Relaxed structures: F-43m BAs(110) on I-42m Cu2CdGeSe4(001)

6 cells of BAs(110) on 3 of Cu2CdGeSe4(001), with [1-1-2] along [100]; the film is strained by +4.2% and −1.7% in the plane and +0.0% along its normal. The learned potential PET-MAD placed the film on the substrate, for up to three pairs of terminations. DFT then relaxed up to 6 Å on each side of the interface, with the rest of the substrate held and the rest of the film rigid, and the same atoms of each slab alone.

The interface (84 As, 84 B, 12 Cd, 24 Cu, 12 Ge and 48 Se atoms), relaxed in r2SCAN+rVV10:
264
Lattice="5.754 0 0 0 17.2621 0 0 0 57.6" pbc="T T F"
Cu 2.879 0.012 6.501
Cu 2.879 5.766 6.501
Cu 2.879 11.52 6.501
Se 4.601 1.435 6.556
Se 1.166 4.33 6.554
Se 4.601 7.189 6.556
Se 1.166 10.084 6.554
Se 4.601 12.944 6.556
Se 1.166 15.838 6.554
Cd 2.874 2.876 8.008
Cd 2.874 8.63 8.008
Cd 2.874 14.384 8.008
Ge 5.753 -0.002 8.082
Ge 5.753 5.752 8.082
Ge 5.753 11.506 8.082
Se 1.338 1.329 9.57
Se 4.413 4.424 9.57
Se 1.338 7.083 9.57
Se 4.413 10.178 9.57
Se 1.338 12.837 9.57
Se 4.413 15.932 9.57
Cu 2.877 0 10.819
Cu 0 2.877 10.819
Cu 2.877 5.754 10.819
Cu 0 8.631 10.819
Cu 2.877 11.508 10.819
Cu 0 14.385 10.819
Se 4.204 1.55 12.083
Se 1.55 4.204 12.083
Se 4.204 7.304 12.083
Se 1.55 9.958 12.083
Se 4.204 13.058 12.083
Se 1.55 15.712 12.083
Cd 0 0 13.579
Ge 2.877 2.877 13.579
Cd 0 5.754 13.579
Ge 2.877 8.631 13.579
Cd 0 11.508 13.579
Ge 2.877 14.385 13.579
Se 1.55 1.55 15.075
Se 4.204 4.204 15.075
Se 1.55 7.304 15.075
Se 4.204 9.958 15.075
Se 1.55 13.058 15.075
Se 4.204 15.712 15.075
Cu 2.877 0 16.338
Cu 0 2.877 16.338
Cu 2.877 5.754 16.338
Cu 0 8.631 16.338
Cu 2.877 11.508 16.338
Cu 0 14.385 16.338
Se 4.427 1.327 17.602
Se 1.327 4.427 17.602
Se 4.427 7.081 17.602
Se 1.327 10.181 17.602
Se 4.427 12.835 17.602
Se 1.327 15.935 17.602
Ge 0 0 19.097
Cd 2.877 2.877 19.097
Ge 0 5.754 19.097
Cd 2.877 8.631 19.097
Ge 0 11.508 19.097
Cd 2.877 14.385 19.097
Se 1.327 1.327 20.593
Se 4.427 4.427 20.593
Se 1.327 7.081 20.593
Se 4.427 10.181 20.593
Se 1.327 12.835 20.593
Se 4.427 15.935 20.593
Cu 2.855 5.738 21.815
Cu 0.052 8.676 21.799
Cu 5.646 2.775 21.86
Cu 2.922 11.55 21.856
Cu 0.055 14.438 21.921
Cu 2.856 17.241 21.883
Se 4.162 7.376 22.929
Se 1.6 4.083 22.958
Se 1.508 10.039 23.057
Se 4.232 13.075 23.149
Se 4.245 1.422 23.241
Se 1.588 15.736 23.283
Cd 0.063 5.807 24.242
Ge 2.831 8.637 24.46
Ge 2.942 2.943 24.567
Cd 5.669 11.427 24.683
Ge 2.918 14.307 24.736
Cd 0.097 0.009 24.898
Se 4.247 4.439 25.835
Se 1.595 7.183 25.846
Se 3.948 9.951 26.091
Se 1.602 12.882 26.123
Se 1.714 1.718 26.244
Se 4.282 15.592 26.34
Cu 5.739 8.635 26.702
Cu 5.739 3.031 27.126
Cu 0.135 14.263 27.519
As 4.423 12.008 28.785
As 0.462 0.435 28.918
As 2.446 6.228 28.89
As 0.605 9.143 28.936
As 4.314 3.37 28.989
As 2.374 14.857 28.963
B 4.381 14.122 29.087
B 0.416 2.5 29.241
B 4.201 5.392 29.416
B 2.348 8.237 29.407
B 0.412 11.163 29.373
B 2.233 16.863 29.39
As 3.485 0.463 30.716
B 3.47 2.561 30.746
As 1.57 3.345 30.678
B 1.599 5.467 30.712
As 5.447 6.257 30.712
B 5.442 8.37 30.706
As 3.547 9.153 30.703
B 3.546 11.284 30.671
As 1.623 12.034 30.705
B 1.557 14.144 30.746
As 5.38 14.868 30.72
B 5.4 16.965 30.733
As 0.607 0.471 32.398
B 0.621 2.608 32.402
As 4.454 3.34 32.396
B 4.46 5.484 32.41
As 2.542 6.223 32.394
B 2.552 8.369 32.406
As 0.633 9.111 32.394
B 0.639 11.247 32.404
As 4.469 11.992 32.385
B 4.445 14.122 32.414
As 2.525 14.86 32.414
B 2.525 16.989 32.425
As 3.503 0.475 34.089
B 3.508 2.614 34.089
As 1.585 3.352 34.089
B 1.59 5.49 34.089
As 5.421 6.229 34.089
B 5.426 8.367 34.089
As 3.503 9.106 34.089
B 3.508 11.244 34.089
As 1.585 11.983 34.089
B 1.59 14.121 34.089
As 5.421 14.86 34.089
B 5.426 16.999 34.089
As 0.626 0.475 35.779
B 0.631 2.614 35.779
As 4.462 3.352 35.779
B 4.467 5.49 35.779
As 2.544 6.229 35.779
B 2.549 8.367 35.779
As 0.626 9.106 35.779
B 0.631 11.244 35.779
As 4.462 11.983 35.779
B 4.467 14.121 35.779
As 2.544 14.86 35.779
B 2.549 16.999 35.779
As 3.503 0.475 37.469
B 3.508 2.614 37.469
As 1.585 3.352 37.469
B 1.59 5.49 37.469
As 5.421 6.229 37.469
B 5.426 8.367 37.469
As 3.503 9.106 37.469
B 3.508 11.244 37.469
As 1.585 11.983 37.469
B 1.59 14.121 37.469
As 5.421 14.86 37.469
B 5.426 16.999 37.469
As 0.626 0.475 39.159
B 0.631 2.614 39.16
As 4.462 3.352 39.159
B 4.467 5.49 39.16
As 2.544 6.229 39.159
B 2.549 8.367 39.16
As 0.626 9.106 39.159
B 0.631 11.244 39.16
As 4.462 11.983 39.159
B 4.467 14.121 39.16
As 2.544 14.86 39.159
B 2.549 16.999 39.16
As 3.503 0.475 40.849
B 3.508 2.614 40.85
As 1.585 3.352 40.849
B 1.59 5.49 40.85
As 5.421 6.229 40.849
B 5.426 8.367 40.85
As 3.503 9.106 40.849
B 3.508 11.244 40.85
As 1.585 11.983 40.849
B 1.59 14.121 40.85
As 5.421 14.86 40.849
B 5.426 16.999 40.85
As 0.626 0.475 42.539
B 0.631 2.614 42.539
As 4.462 3.352 42.539
B 4.467 5.49 42.539
As 2.544 6.229 42.539
B 2.549 8.367 42.539
As 0.626 9.106 42.539
B 0.631 11.244 42.539
As 4.462 11.983 42.539
B 4.467 14.121 42.539
As 2.544 14.86 42.539
B 2.549 16.999 42.539
As 3.503 0.475 44.229
B 3.508 2.614 44.23
As 1.585 3.352 44.229
B 1.59 5.49 44.23
As 5.421 6.229 44.229
B 5.426 8.367 44.23
As 3.503 9.106 44.229
B 3.508 11.244 44.23
As 1.585 11.983 44.229
B 1.59 14.121 44.23
As 5.421 14.86 44.229
B 5.426 16.999 44.23
As 0.626 0.475 45.919
B 0.631 2.614 45.919
As 4.462 3.352 45.919
B 4.467 5.49 45.919
As 2.544 6.229 45.919
B 2.549 8.367 45.919
As 0.626 9.106 45.919
B 0.631 11.244 45.919
As 4.462 11.983 45.919
B 4.467 14.121 45.919
As 2.544 14.86 45.919
B 2.549 16.999 45.919
As 3.498 0.47 47.605
B 3.505 2.61 47.593
As 1.58 3.347 47.605
B 1.587 5.487 47.593
As 5.416 6.224 47.605
B 5.423 8.364 47.593
As 3.498 9.101 47.605
B 3.505 11.241 47.593
As 1.58 11.978 47.605
B 1.587 14.118 47.593
As 5.416 14.855 47.605
B 5.423 16.995 47.593
As 0.647 0.494 49.299
B 0.634 2.608 49.305
As 4.483 3.371 49.299
B 4.47 5.486 49.305
As 2.565 6.248 49.299
B 2.552 8.363 49.305
As 0.647 9.125 49.299
B 0.634 11.239 49.305
As 4.483 12.002 49.299
B 4.47 14.117 49.305
As 2.565 14.879 49.299
B 2.552 16.994 49.305
B 3.268 2.478 50.605
B 1.35 5.355 50.605
B 5.186 8.232 50.605
B 3.268 11.109 50.605
B 1.35 13.986 50.605
B 5.186 16.863 50.605
As 3.422 0.472 51.12
As 1.504 3.349 51.12
As 5.34 6.226 51.12
As 3.422 9.103 51.12
As 1.504 11.98 51.12
As 5.34 14.857 51.12

The strained slab of F-43m BAs(110) alone (84 As and 84 B atoms), relaxed in r2SCAN+rVV10:
168
Lattice="5.754 0 0 0 17.2621 0 0 0 35.84" pbc="T T F"
As 0.534 0.47 6.791
As 4.37 3.347 6.79
As 2.452 6.223 6.79
As 0.533 9.1 6.791
As 4.369 11.977 6.792
As 2.452 14.855 6.792
B 0.383 2.48 7.324
B 4.218 5.357 7.323
B 2.3 8.233 7.323
B 0.381 11.11 7.325
B 4.217 13.987 7.326
B 2.301 16.866 7.324
As 3.524 0.496 8.631
B 3.515 2.609 8.62
As 1.606 3.373 8.63
B 1.597 5.486 8.62
As 5.441 6.249 8.63
B 5.432 8.363 8.621
As 3.523 9.126 8.63
B 3.514 11.24 8.621
As 1.604 12.003 8.631
B 1.597 14.117 8.622
As 5.441 14.88 8.631
B 5.433 16.994 8.621
As 0.628 0.469 10.311
B 0.63 2.606 10.33
As 4.465 3.346 10.311
B 4.466 5.483 10.33
As 2.546 6.223 10.311
B 2.548 8.359 10.33
As 0.629 9.099 10.311
B 0.63 11.236 10.331
As 4.465 11.977 10.311
B 4.466 14.113 10.331
As 2.547 14.854 10.311
B 2.548 16.991 10.33
As 3.51 0.471 12.006
B 3.516 2.61 12.006
As 1.592 3.348 12.006
B 1.597 5.487 12.006
As 5.428 6.225 12.006
B 5.434 8.364 12.006
As 3.51 9.102 12.006
B 3.516 11.241 12.006
As 1.592 11.979 12.006
B 1.597 14.118 12.006
As 5.428 14.856 12.006
B 5.434 16.995 12.006
As 0.633 0.471 13.696
B 0.638 2.61 13.696
As 4.469 3.348 13.696
B 4.474 5.487 13.696
As 2.551 6.225 13.696
B 2.557 8.364 13.696
As 0.633 9.102 13.696
B 0.638 11.241 13.696
As 4.469 11.979 13.696
B 4.474 14.118 13.696
As 2.551 14.856 13.696
B 2.557 16.995 13.696
As 3.51 0.471 15.386
B 3.516 2.61 15.386
As 1.592 3.348 15.386
B 1.597 5.487 15.386
As 5.428 6.225 15.386
B 5.434 8.364 15.386
As 3.51 9.102 15.386
B 3.516 11.241 15.386
As 1.592 11.979 15.386
B 1.597 14.118 15.386
As 5.428 14.856 15.386
B 5.434 16.995 15.386
As 0.633 0.471 17.076
B 0.638 2.61 17.076
As 4.469 3.348 17.076
B 4.474 5.487 17.076
As 2.551 6.225 17.076
B 2.557 8.364 17.076
As 0.633 9.102 17.076
B 0.638 11.241 17.076
As 4.469 11.979 17.076
B 4.474 14.118 17.076
As 2.551 14.856 17.076
B 2.557 16.995 17.076
As 3.51 0.471 18.766
B 3.516 2.61 18.766
As 1.592 3.348 18.766
B 1.597 5.487 18.766
As 5.428 6.225 18.766
B 5.434 8.364 18.766
As 3.51 9.102 18.766
B 3.516 11.241 18.766
As 1.592 11.979 18.766
B 1.597 14.118 18.766
As 5.428 14.856 18.766
B 5.434 16.995 18.766
As 0.633 0.471 20.456
B 0.638 2.61 20.456
As 4.469 3.348 20.456
B 4.474 5.487 20.456
As 2.551 6.225 20.456
B 2.557 8.364 20.456
As 0.633 9.102 20.456
B 0.638 11.241 20.456
As 4.469 11.979 20.456
B 4.474 14.118 20.456
As 2.551 14.856 20.456
B 2.557 16.995 20.456
As 3.51 0.471 22.146
B 3.516 2.61 22.146
As 1.592 3.348 22.146
B 1.597 5.487 22.146
As 5.428 6.225 22.146
B 5.434 8.364 22.146
As 3.51 9.102 22.146
B 3.516 11.241 22.146
As 1.592 11.979 22.146
B 1.597 14.118 22.146
As 5.428 14.856 22.146
B 5.434 16.995 22.146
As 0.633 0.471 23.836
B 0.638 2.61 23.836
As 4.469 3.348 23.836
B 4.474 5.487 23.836
As 2.551 6.225 23.836
B 2.557 8.364 23.836
As 0.633 9.102 23.836
B 0.638 11.241 23.836
As 4.469 11.979 23.836
B 4.474 14.118 23.836
As 2.551 14.856 23.836
B 2.557 16.995 23.836
As 3.505 0.466 25.522
B 3.512 2.606 25.51
As 1.587 3.343 25.522
B 1.594 5.483 25.51
As 5.423 6.22 25.522
B 5.43 8.36 25.51
As 3.505 9.097 25.522
B 3.512 11.237 25.51
As 1.587 11.974 25.522
B 1.594 14.114 25.51
As 5.423 14.851 25.522
B 5.43 16.991 25.51
As 0.654 0.49 27.216
B 0.641 2.605 27.222
As 4.49 3.367 27.216
B 4.477 5.482 27.222
As 2.572 6.244 27.216
B 2.559 8.359 27.222
As 0.654 9.121 27.216
B 0.641 11.236 27.222
As 4.49 11.998 27.216
B 4.477 14.113 27.222
As 2.572 14.875 27.216
B 2.559 16.99 27.222
B 3.276 2.474 28.521
B 1.358 5.351 28.521
B 5.194 8.229 28.521
B 3.276 11.105 28.521
B 1.358 13.982 28.521
B 5.194 16.86 28.521
As 3.429 0.468 29.037
As 1.511 3.345 29.037
As 5.347 6.222 29.037
As 3.429 9.099 29.037
As 1.511 11.976 29.037
As 5.347 14.853 29.037
